Relaxed structures from a DFT study of RuCpEt(CO)2 adsorbed on bare monoclinic WO3(001)

They can include metastable forms and reference structures, such as a clean host or a free molecule. Learned potentials proposed many of the starting structures, and made any amorphous part.

A slab (C9H10O98RuW32), relaxed in r2SCAN+rVV10 with the first 64 atoms held:
150
Lattice="10.4162 0 0 -0.0416 10.4161 0 0 0 37" pbc="T T F"
O 4.424 1.112 5
O 9.318 1.441 5.007
O 9.612 6.32 5
O 4.089 6.649 5.007
W 4.149 1.048 6.661
W 9.277 1.123 6.662
O 8.126 4.812 6.746
O 2.88 4.854 6.699
W 4.048 6.331 6.662
W 9.336 6.256 6.661
O 2.897 10.02 6.746
O 8.067 10.062 6.699
O 2.665 2.281 6.782
O 5.561 5.127 6.781
O 7.852 7.489 6.782
O 0.332 10.335 6.781
O 7.856 2.3 7.171
O 0.109 2.528 7.24
O 5.28 2.561 7.194
O 0.368 5.108 7.168
O 2.628 7.508 7.171
O 5.297 7.737 7.24
O 0.051 7.769 7.194
O 5.555 10.316 7.168
W 1.564 3.659 7.407
W 6.673 3.763 7.408
W 6.751 8.867 7.407
W 1.444 8.971 7.408
O 9.296 0.739 8.964
O 3.805 1.02 8.976
O 4.067 5.947 8.964
O 8.992 6.228 8.976
O 1.916 3.687 9.095
O 6.723 4.072 9.104
O 7.103 8.895 9.095
O 1.494 9.28 9.104
W 4.215 0.994 10.665
W 9.344 1.102 10.664
O 0.459 2.131 10.727
O 5.624 2.179 10.667
O 8.207 2.538 10.728
O 0.05 4.708 10.725
W 9.402 6.202 10.665
W 4.115 6.31 10.664
O 5.646 7.339 10.727
O 0.395 7.387 10.667
O 2.978 7.746 10.728
O 5.237 9.916 10.725
O 3.039 2.491 11.233
O 5.211 4.751 11.222
O 2.626 5.152 11.223
O 8.226 7.699 11.233
O -0.018 9.959 11.222
O 7.813 10.36 11.223
W 1.601 3.622 11.293
W 6.707 3.693 11.293
O 7.883 5.107 11.284
W 6.788 8.83 11.293
W 1.478 8.902 11.293
O 2.654 10.315 11.284
O 4.554 1.029 12.857
O 9.432 1.367 12.868
O 9.741 6.237 12.857
O 4.203 6.575 12.868
O 6.734 3.253 12.977
O 1.2 3.58 12.986
O 1.503 8.471 12.979
O 6.388 8.795 12.989
O 3.059 4.711 14.528
W 4.215 6.127 14.548
W 9.345 6.189 14.55
W 9.451 0.929 14.558
W 4.157 0.982 14.554
O 2.725 2.125 14.622
O 8.319 4.672 14.601
O 5.732 5.088 14.62
O 7.912 7.337 14.605
O 3.09 9.881 14.618
O 8.249 9.933 14.554
O 0.505 10.301 14.647
O 7.965 2.098 15.119
O 5.295 2.489 15.126
O 0.496 5.125 15.103
O 2.731 7.298 15.097
O 0.064 7.704 15.126
O 5.675 10.327 15.116
O 0.13 2.446 15.19
W 6.809 3.525 15.171
W 1.542 3.613 15.179
O 5.317 7.644 15.189
W 1.582 8.73 15.185
W 6.725 8.815 15.166
O 4.146 5.738 16.71
O 9.057 6.112 16.719
O 9.426 0.574 16.773
O 3.854 0.919 16.768
O 1.969 3.605 16.864
O 6.856 3.923 16.866
O 7.166 8.788 16.851
O 1.659 9.084 16.887
W 4.232 6.089 18.399
W 9.437 6.13 18.403
W 4.243 0.919 18.45
W 9.467 0.905 18.471
O 5.682 7.231 18.518
O 0.487 2.061 18.609
O 5.65 2.1 18.58
O 8.276 2.357 18.577
O 0.446 7.284 18.583
O 5.352 9.881 18.598
O 0.165 4.689 18.656
O 3.093 7.538 18.686
O 8.323 7.533 19.041
O 0.137 9.897 19.047
O 3.104 2.318 19.088
W 6.87 3.551 19.127
O 5.354 4.718 19.061
O 2.806 5.013 19.102
O 8.061 5 19.117
W 6.834 8.713 19.099
O 7.961 10.208 19.076
W 1.656 3.524 19.183
W 1.635 8.745 19.184
O 2.837 10.177 19.17
O 6.467 8.578 20.749
O 6.881 3.225 20.788
O 1.335 3.481 20.841
O 1.577 8.401 20.84
O 9.39 1.359 20.897
O 5.126 0.89 21.264
C 8.628 1.057 21.73
C 6.041 0.768 21.961
H 8.716 8.17 22.637
Ru 7.512 0.462 23.044
H 6.726 3.053 23.183
H 9.188 3.346 23.184
H 6.124 8.224 23.294
C 8.274 8.754 23.429
C 6.908 8.78 23.783
C 7.329 2.449 23.855
C 8.663 3.123 24.116
C 8.967 9.666 24.291
H 10.026 9.872 24.272
H 8.52 4.073 24.645
H 9.333 2.511 24.725
H 6.765 2.308 24.781
C 6.74 9.702 24.864
C 8.021 10.233 25.179
H 5.814 9.933 25.366
H 8.272 0.557 25.934

A slab (C9H10O98RuW32), relaxed in r2SCAN+rVV10 with the first 64 atoms held:
150
Lattice="10.4162 0 0 -0.0416 10.4161 0 0 0 37" pbc="T T F"
O 4.424 1.112 5
O 9.318 1.441 5.007
O 9.612 6.32 5
O 4.089 6.649 5.007
W 4.149 1.048 6.661
W 9.277 1.123 6.662
O 8.126 4.812 6.746
O 2.88 4.854 6.699
W 4.048 6.331 6.662
W 9.336 6.256 6.661
O 2.897 10.02 6.746
O 8.067 10.062 6.699
O 2.665 2.281 6.782
O 5.561 5.127 6.781
O 7.852 7.489 6.782
O 0.332 10.335 6.781
O 7.856 2.3 7.171
O 0.109 2.528 7.24
O 5.28 2.561 7.194
O 0.368 5.108 7.168
O 2.628 7.508 7.171
O 5.297 7.737 7.24
O 0.051 7.769 7.194
O 5.555 10.316 7.168
W 1.564 3.659 7.407
W 6.673 3.763 7.408
W 6.751 8.867 7.407
W 1.444 8.971 7.408
O 9.296 0.739 8.964
O 3.805 1.02 8.976
O 4.067 5.947 8.964
O 8.992 6.228 8.976
O 1.916 3.687 9.095
O 6.723 4.072 9.104
O 7.103 8.895 9.095
O 1.494 9.28 9.104
W 4.215 0.994 10.665
W 9.344 1.102 10.664
O 0.459 2.131 10.727
O 5.624 2.179 10.667
O 8.207 2.538 10.728
O 0.05 4.708 10.725
W 9.402 6.202 10.665
W 4.115 6.31 10.664
O 5.646 7.339 10.727
O 0.395 7.387 10.667
O 2.978 7.746 10.728
O 5.237 9.916 10.725
O 3.039 2.491 11.233
O 5.211 4.751 11.222
O 2.626 5.152 11.223
O 8.226 7.699 11.233
O -0.018 9.959 11.222
O 7.813 10.36 11.223
W 1.601 3.622 11.293
W 6.707 3.693 11.293
O 7.883 5.107 11.284
W 6.788 8.83 11.293
W 1.478 8.902 11.293
O 2.654 10.315 11.284
O 4.554 1.029 12.857
O 9.432 1.367 12.868
O 9.741 6.237 12.857
O 4.203 6.575 12.868
O 6.74 3.256 12.977
O 1.198 3.589 12.987
O 1.508 8.464 12.978
O 6.389 8.796 12.988
W 4.152 0.991 14.549
O 3.063 4.714 14.54
W 4.23 6.124 14.548
W 9.458 0.921 14.55
O 2.717 2.127 14.599
O 8.322 4.676 14.628
O 5.742 5.085 14.624
W 9.344 6.198 14.558
O 7.915 7.342 14.616
O 3.094 9.879 14.607
O 8.248 9.928 14.551
O 0.508 10.294 14.63
O 7.964 2.088 15.108
O 5.291 2.494 15.113
O 0.492 5.125 15.121
O 2.741 7.292 15.111
O 0.073 7.701 15.13
O 5.672 10.333 15.114
O 0.128 2.443 15.183
W 6.818 3.515 15.182
W 1.538 3.615 15.174
O 5.32 7.647 15.184
W 1.597 8.725 15.176
W 6.722 8.827 15.174
O 9.423 0.561 16.738
O 3.839 0.944 16.74
O 4.205 5.732 16.72
O 9.042 6.143 16.763
O 1.978 3.578 16.856
O 6.859 3.861 16.887
O 7.139 8.815 16.864
O 1.677 9.11 16.873
W 9.491 0.848 18.437
W 4.202 0.944 18.427
W 4.268 6.053 18.414
W 9.428 6.15 18.452
O 0.448 7.315 18.503
O 0.469 2.04 18.648
O 5.635 2.087 18.641
O 0.164 4.674 18.56
O 5.665 7.252 18.598
O 5.33 9.912 18.623
O 8.308 2.32 18.707
O 3.102 7.536 18.673
O 8.28 7.563 19.039
O 0.136 9.885 19.027
O 3.086 2.333 19.076
O 5.355 4.697 19.069
O 2.794 5.029 19.081
O 8.032 4.979 19.1
W 1.671 8.703 19.144
W 6.812 8.754 19.138
O 7.977 10.232 19.093
W 6.901 3.504 19.186
W 1.619 3.556 19.155
O 2.825 10.192 19.159
O 1.299 3.537 20.814
O 9.946 6.117 20.784
O 1.583 8.366 20.801
O 6.471 8.694 20.798
O 6.859 3.238 20.857
C 9.58 6.718 21.72
O 9.472 10.244 21.875
C 9.29 9.225 22.377
H 6.35 6.213 22.522
H 1.306 5.774 23.228
Ru 8.935 7.583 23.173
C 6.863 6.621 23.379
H 1.145 8.251 23.38
H 6.19 8.736 23.399
C 6.776 7.951 23.848
C 0.505 7.635 24.009
H 8.051 4.873 24.128
C 7.777 5.912 24.226
C 1.116 6.258 24.188
H 2.075 6.326 24.714
H 0.477 5.585 24.766
H 0.384 8.148 24.967
C 7.632 8.077 24.99
C 8.233 6.812 25.221
H 7.774 8.967 25.582
H 8.949 6.585 25.995

A slab (C9H10O98RuW32), relaxed in r2SCAN+rVV10 with the first 64 atoms held:
150
Lattice="10.4162 0 0 -0.0416 10.4161 0 0 0 37" pbc="T T F"
O 4.424 1.112 5
O 9.318 1.441 5.007
O 9.612 6.32 5
O 4.089 6.649 5.007
W 4.149 1.048 6.661
W 9.277 1.123 6.662
O 8.126 4.812 6.746
O 2.88 4.854 6.699
W 4.048 6.331 6.662
W 9.336 6.256 6.661
O 2.897 10.02 6.746
O 8.067 10.062 6.699
O 2.665 2.281 6.782
O 5.561 5.127 6.781
O 7.852 7.489 6.782
O 0.332 10.335 6.781
O 7.856 2.3 7.171
O 0.109 2.528 7.24
O 5.28 2.561 7.194
O 0.368 5.108 7.168
O 2.628 7.508 7.171
O 5.297 7.737 7.24
O 0.051 7.769 7.194
O 5.555 10.316 7.168
W 1.564 3.659 7.407
W 6.673 3.763 7.408
W 6.751 8.867 7.407
W 1.444 8.971 7.408
O 9.296 0.739 8.964
O 3.805 1.02 8.976
O 4.067 5.947 8.964
O 8.992 6.228 8.976
O 1.916 3.687 9.095
O 6.723 4.072 9.104
O 7.103 8.895 9.095
O 1.494 9.28 9.104
W 4.215 0.994 10.665
W 9.344 1.102 10.664
O 0.459 2.131 10.727
O 5.624 2.179 10.667
O 8.207 2.538 10.728
O 0.05 4.708 10.725
W 9.402 6.202 10.665
W 4.115 6.31 10.664
O 5.646 7.339 10.727
O 0.395 7.387 10.667
O 2.978 7.746 10.728
O 5.237 9.916 10.725
O 3.039 2.491 11.233
O 5.211 4.751 11.222
O 2.626 5.152 11.223
O 8.226 7.699 11.233
O -0.018 9.959 11.222
O 7.813 10.36 11.223
W 1.601 3.622 11.293
W 6.707 3.693 11.293
O 7.883 5.107 11.284
W 6.788 8.83 11.293
W 1.478 8.902 11.293
O 2.654 10.315 11.284
O 4.554 1.029 12.857
O 9.432 1.367 12.868
O 9.741 6.237 12.857
O 4.203 6.575 12.868
O 6.738 3.248 12.975
O 1.205 3.587 12.988
O 1.509 8.46 12.977
O 6.391 8.798 12.988
W 4.241 6.123 14.548
W 9.337 6.194 14.548
W 9.466 0.92 14.55
W 4.157 0.986 14.557
O 2.729 2.132 14.631
O 3.065 4.717 14.551
O 8.324 4.668 14.599
O 5.747 5.081 14.609
O 7.908 7.339 14.608
O 3.095 9.879 14.613
O 8.256 9.925 14.56
O 0.514 10.292 14.625
O 7.972 2.083 15.114
O 5.301 2.491 15.133
O 0.485 5.13 15.107
O 2.742 7.288 15.112
O 0.066 7.699 15.123
O 5.68 10.331 15.115
O 0.134 2.444 15.177
W 6.826 3.511 15.178
W 1.538 3.624 15.176
O 5.322 7.647 15.183
W 1.594 8.714 15.172
W 6.729 8.825 15.18
O 9.453 0.559 16.744
O 4.241 5.726 16.716
O 9.007 6.123 16.737
O 3.868 0.908 16.765
O 1.927 3.625 16.871
O 6.903 3.901 16.872
O 7.152 8.8 16.869
O 1.654 9.08 16.872
W 9.522 0.837 18.445
W 4.294 6.043 18.411
W 9.371 6.178 18.423
W 4.22 0.981 18.459
O 5.678 2.103 18.508
O 0.429 7.269 18.545
O 5.683 7.241 18.64
O 3.113 7.526 18.629
O 5.352 9.896 18.625
O 0.48 2.044 18.677
O 8.33 2.314 18.69
O 0.134 4.705 18.702
O 3.078 2.368 18.979
O 0.144 9.858 19.017
O 5.371 4.674 19.051
O 2.809 5.04 19.086
O 8.289 7.55 19.065
W 1.696 8.687 19.126
O 2.811 10.175 19.119
O 8.001 10.224 19.116
W 6.92 3.484 19.164
W 1.607 3.59 19.168
O 8.054 4.979 19.161
W 6.785 8.79 19.166
O 4.631 1.065 20.816
O 6.829 3.156 20.819
O 1.393 3.518 20.845
O 1.626 8.33 20.783
O 6.477 8.718 20.83
O 0.375 0.842 21.699
C 3.947 0.791 21.726
C 1.367 0.669 22.253
H 4.216 8.047 22.719
Ru 2.951 0.286 23.151
H 4.969 2.924 23.222
H 2.471 2.962 23.153
H 1.622 8.018 23.39
C 3.758 8.607 23.519
C 2.982 2.32 23.867
C 2.393 8.591 23.879
C 4.382 2.838 24.139
C 4.434 9.53 24.384
H 5.488 9.761 24.362
H 4.342 3.836 24.594
H 4.944 2.196 24.822
H 2.38 2.296 24.779
C 2.211 9.501 24.972
C 3.476 10.062 25.284
H 1.282 9.704 25.482
H 3.71 0.386 26.045

A slab (C9H10O98RuW32), relaxed in r2SCAN+rVV10 with the first 64 atoms held:
150
Lattice="10.4162 0 0 -0.0416 10.4161 0 0 0 37" pbc="T T F"
O 4.424 1.112 5
O 9.318 1.441 5.007
O 9.612 6.32 5
O 4.089 6.649 5.007
W 4.149 1.048 6.661
W 9.277 1.123 6.662
O 8.126 4.812 6.746
O 2.88 4.854 6.699
W 4.048 6.331 6.662
W 9.336 6.256 6.661
O 2.897 10.02 6.746
O 8.067 10.062 6.699
O 2.665 2.281 6.782
O 5.561 5.127 6.781
O 7.852 7.489 6.782
O 0.332 10.335 6.781
O 7.856 2.3 7.171
O 0.109 2.528 7.24
O 5.28 2.561 7.194
O 0.368 5.108 7.168
O 2.628 7.508 7.171
O 5.297 7.737 7.24
O 0.051 7.769 7.194
O 5.555 10.316 7.168
W 1.564 3.659 7.407
W 6.673 3.763 7.408
W 6.751 8.867 7.407
W 1.444 8.971 7.408
O 9.296 0.739 8.964
O 3.805 1.02 8.976
O 4.067 5.947 8.964
O 8.992 6.228 8.976
O 1.916 3.687 9.095
O 6.723 4.072 9.104
O 7.103 8.895 9.095
O 1.494 9.28 9.104
W 4.215 0.994 10.665
W 9.344 1.102 10.664
O 0.459 2.131 10.727
O 5.624 2.179 10.667
O 8.207 2.538 10.728
O 0.05 4.708 10.725
W 9.402 6.202 10.665
W 4.115 6.31 10.664
O 5.646 7.339 10.727
O 0.395 7.387 10.667
O 2.978 7.746 10.728
O 5.237 9.916 10.725
O 3.039 2.491 11.233
O 5.211 4.751 11.222
O 2.626 5.152 11.223
O 8.226 7.699 11.233
O -0.018 9.959 11.222
O 7.813 10.36 11.223
W 1.601 3.622 11.293
W 6.707 3.693 11.293
O 7.883 5.107 11.284
W 6.788 8.83 11.293
W 1.478 8.902 11.293
O 2.654 10.315 11.284
O 4.554 1.029 12.857
O 9.432 1.367 12.868
O 9.741 6.237 12.857
O 4.203 6.575 12.868
O 6.736 3.254 12.978
O 1.201 3.589 12.988
O 1.51 8.463 12.977
O 6.384 8.799 12.986
W 9.46 0.915 14.548
W 9.337 6.198 14.548
O 8.249 9.923 14.542
W 4.155 0.989 14.558
O 2.729 2.137 14.614
O 3.059 4.722 14.553
O 8.321 4.671 14.603
O 5.736 5.083 14.63
W 4.231 6.129 14.55
O 7.904 7.337 14.595
O 3.091 9.884 14.625
O 0.512 10.291 14.621
O 7.972 2.084 15.112
O 5.304 2.491 15.133
O 0.48 5.123 15.117
O 2.737 7.296 15.11
O 0.063 7.699 15.116
O 5.676 10.331 15.124
O 0.135 2.436 15.183
W 6.827 3.514 15.176
W 1.535 3.619 15.175
O 5.316 7.649 15.182
W 1.589 8.721 15.181
W 6.725 8.824 15.174
O 9.435 0.521 16.723
O 4.196 5.766 16.744
O 9.01 6.155 16.736
O 3.844 0.941 16.761
O 1.951 3.607 16.865
O 6.91 3.899 16.872
O 7.163 8.783 16.857
O 1.63 9.073 16.883
W 9.464 0.887 18.409
W 4.229 6.101 18.436
W 9.34 6.206 18.429
W 4.187 1 18.457
O 5.364 2.425 18.55
O 0.159 2.356 18.551
O 0.382 5.026 18.624
O 5.341 7.563 18.604
O 5.596 10.207 18.559
O 8.01 2.083 18.666
O 2.76 7.278 18.704
O 0.1 7.606 18.671
O 2.764 2.106 19.037
O 5.615 5.009 19.039
W 6.863 3.533 19.148
W 1.571 3.596 19.137
O 3.033 4.772 19.133
O 8.3 4.75 19.127
O 7.954 7.301 19.073
O 3.055 9.937 19.061
O 8.229 9.991 19.13
O 0.38 10.228 19.063
W 1.635 8.743 19.182
W 6.759 8.815 19.154
O 4.675 1.011 20.793
O 6.749 3.234 20.811
O 1.198 3.564 20.79
O 6.413 8.825 20.808
O 1.566 8.508 20.857
C 4.324 1.63 21.724
O 4.315 5.168 21.898
C 4.098 4.15 22.389
H 1.089 1.199 22.51
H 6.447 0.646 23.228
Ru 3.698 2.514 23.174
C 1.607 1.592 23.372
H 6.337 3.124 23.392
H 0.975 3.719 23.397
C 1.546 2.921 23.844
C 5.683 2.519 24.017
H 2.717 10.234 24.117
C 2.505 0.861 24.218
C 6.263 1.128 24.19
H 7.222 1.173 24.721
H 5.609 0.465 24.762
C 2.4 3.026 24.99
H 5.569 3.03 24.976
C 2.975 1.748 25.218
H 2.558 3.911 25.586
H 3.685 1.504 25.993

A slab (C9H10O98RuW32), relaxed in r2SCAN+rVV10 with the first 64 atoms held:
150
Lattice="10.4162 0 0 -0.0416 10.4161 0 0 0 37" pbc="T T F"
O 4.424 1.112 5
O 9.318 1.441 5.007
O 9.612 6.32 5
O 4.089 6.649 5.007
W 4.149 1.048 6.661
W 9.277 1.123 6.662
O 8.126 4.812 6.746
O 2.88 4.854 6.699
W 4.048 6.331 6.662
W 9.336 6.256 6.661
O 2.897 10.02 6.746
O 8.067 10.062 6.699
O 2.665 2.281 6.782
O 5.561 5.127 6.781
O 7.852 7.489 6.782
O 0.332 10.335 6.781
O 7.856 2.3 7.171
O 0.109 2.528 7.24
O 5.28 2.561 7.194
O 0.368 5.108 7.168
O 2.628 7.508 7.171
O 5.297 7.737 7.24
O 0.051 7.769 7.194
O 5.555 10.316 7.168
W 1.564 3.659 7.407
W 6.673 3.763 7.408
W 6.751 8.867 7.407
W 1.444 8.971 7.408
O 9.296 0.739 8.964
O 3.805 1.02 8.976
O 4.067 5.947 8.964
O 8.992 6.228 8.976
O 1.916 3.687 9.095
O 6.723 4.072 9.104
O 7.103 8.895 9.095
O 1.494 9.28 9.104
W 4.215 0.994 10.665
W 9.344 1.102 10.664
O 0.459 2.131 10.727
O 5.624 2.179 10.667
O 8.207 2.538 10.728
O 0.05 4.708 10.725
W 9.402 6.202 10.665
W 4.115 6.31 10.664
O 5.646 7.339 10.727
O 0.395 7.387 10.667
O 2.978 7.746 10.728
O 5.237 9.916 10.725
O 3.039 2.491 11.233
O 5.211 4.751 11.222
O 2.626 5.152 11.223
O 8.226 7.699 11.233
O -0.018 9.959 11.222
O 7.813 10.36 11.223
W 1.601 3.622 11.293
W 6.707 3.693 11.293
O 7.883 5.107 11.284
W 6.788 8.83 11.293
W 1.478 8.902 11.293
O 2.654 10.315 11.284
O 4.554 1.029 12.857
O 9.432 1.367 12.868
O 9.741 6.237 12.857
O 4.203 6.575 12.868
O 6.741 3.252 12.977
O 1.202 3.594 12.988
O 1.51 8.462 12.977
O 6.392 8.805 12.989
W 4.239 6.129 14.549
W 9.47 0.927 14.554
W 4.149 0.993 14.55
O 2.721 2.136 14.609
O 3.063 4.721 14.553
O 8.321 4.675 14.617
O 5.744 5.084 14.614
W 9.336 6.202 14.55
O 7.909 7.345 14.604
O 3.092 9.882 14.614
O 8.255 9.934 14.577
O 0.513 10.296 14.623
O 7.971 2.088 15.121
O 5.296 2.493 15.12
O 0.485 5.132 15.119
O 2.74 7.294 15.118
O 0.066 7.703 15.123
O 5.67 10.337 15.123
O 0.133 2.451 15.175
W 6.823 3.513 15.181
W 1.539 3.631 15.179
O 5.317 7.653 15.171
W 1.594 8.721 15.18
W 6.723 8.834 15.177
O 3.828 0.943 16.742
O 4.238 5.742 16.718
O 9.016 6.145 16.741
O 9.486 0.576 16.763
O 1.95 3.604 16.87
O 6.872 3.882 16.881
O 7.129 8.79 16.867
O 1.649 9.097 16.878
W 4.18 0.961 18.431
W 4.271 6.059 18.415
W 9.37 6.174 18.429
W 9.509 0.856 18.467
O 5.647 2.084 18.618
O 0.422 7.3 18.59
O 3.104 7.545 18.623
O 0.487 2.074 18.683
O 8.316 2.332 18.674
O 0.158 4.729 18.678
O 5.669 7.26 18.657
O 5.334 9.925 18.657
O 7.984 10.219 19.037
O 3.101 2.357 19.07
O 5.38 4.701 19.056
O 2.817 5.04 19.075
O 8.06 4.98 19.139
O 8.286 7.554 19.072
O 0.156 9.898 19.076
W 6.893 3.492 19.169
W 1.609 3.582 19.173
W 1.674 8.691 19.159
W 6.782 8.776 19.159
O 2.828 10.195 19.15
O 6.861 3.187 20.834
O 1.36 3.563 20.846
O 1.668 8.333 20.81
O 6.517 8.753 20.831
H 9.517 2.51 21.18
H 7.503 0.78 21.588
C 9.607 1.509 21.574
C 8.542 0.597 21.809
H 1.381 1.343 22.032
C 0.399 0.899 22.06
C 9.027 9.853 22.432
C 0.02 10.045 22.586
H 8.464 8.978 22.714
H 0.709 9.338 23.019
H 7.12 2.504 23.421
H 6.371 0.068 23.532
Ru 9.408 1.224 23.829
C 7.389 1.859 24.259
C 6.419 0.706 24.417
C 9.987 2.865 24.475
H 5.405 1.088 24.594
O 10.353 3.888 24.847
H 7.404 2.471 25.161
H 6.674 0.069 25.266
C 9.477 0.492 25.532
O 9.523 0.021 26.579
